Relaxed surfaces of ZrMo2O8 (C2/c)

Miller indices refer to the conventional cell with roughly a = 11.4 Å, b = 7.9 Å, c = 7.5 Å, beta = 122.3°. A slab's termination, or an adsorbate's site, needn't be the most stable one. Unless it was free, the lattice is the bulk crystal's, which may come from another functional.

A (110) slab (12 Mo, 48 O and 6 Zr atoms), relaxed in r2SCAN+rVV10 with the first 28 atoms held:
66
Lattice="6.9542 0 0 -3.2806 6.682 0 0 0 36.8789" pbc="T T F"
O -0.26 3.352 14.488
O 4.017 3.127 14.777
Mo 0.9 0.527 15.37
Mo -1.637 3.989 15.41
O 2.201 1.389 16.003
O -0.477 1.165 16.291
O 0.869 4.882 16.43
O -2.363 5.58 16.492
O -1.515 3.433 17.18
O 3.967 1.281 18.065
Mo 1.217 4.829 18.076
Zr 6.047 1.628 18.319
O 2.552 6.101 18.321
O 2.927 3.722 18.355
O 0.747 2.96 18.524
O 1.121 0.581 18.558
Zr -2.373 5.054 18.56
Mo 2.456 1.853 18.802
O -0.293 5.401 18.814
O 5.189 3.249 19.699
O 6.037 1.102 20.387
O 2.804 1.8 20.449
O 4.151 5.517 20.588
O 1.473 5.293 20.876
Mo 5.311 2.693 21.469
Mo 2.773 6.155 21.509
O -0.343 3.555 22.102
O 3.933 3.33 22.391
O 0.36 4.849 8.028
Mo 0.319 4.947 9.701
O 3.733 2.752 10.157
O -1.193 5.798 10.291
O 1.611 5.994 10.27
O 0.401 3.273 10.488
Mo 3.915 2.648 11.809
O 3.478 5.821 11.946
O 5.647 1.546 12.092
O 3.405 0.805 12.249
O -1.745 3.912 12.267
Zr -1.453 6.075 12.291
Zr 0.259 2.942 12.496
O 2.356 3.195 12.482
O 0.477 5.093 12.538
Mo 1.886 6.378 12.495
O 0.922 1.104 13.539
O 2.209 6.39 14.165
O -1.595 5.623 14.342
O 5.268 1.059 22.537
O 1.465 0.292 22.714
O 2.752 5.578 23.34
O 3.197 1.589 24.341
Mo 1.787 0.304 24.383
O 1.317 3.487 24.397
Zr 3.415 3.74 24.383
Zr 5.127 0.607 24.588
O 5.419 2.77 24.612
O 0.268 5.877 24.63
O -1.973 5.136 24.787
O 0.196 0.861 24.932
Mo -0.241 4.034 25.07
O 3.272 3.409 26.391
O 2.063 0.688 26.609
O 4.866 0.884 26.588
O -0.06 3.93 26.722
Mo 3.355 1.735 27.178
O 3.314 1.833 28.85
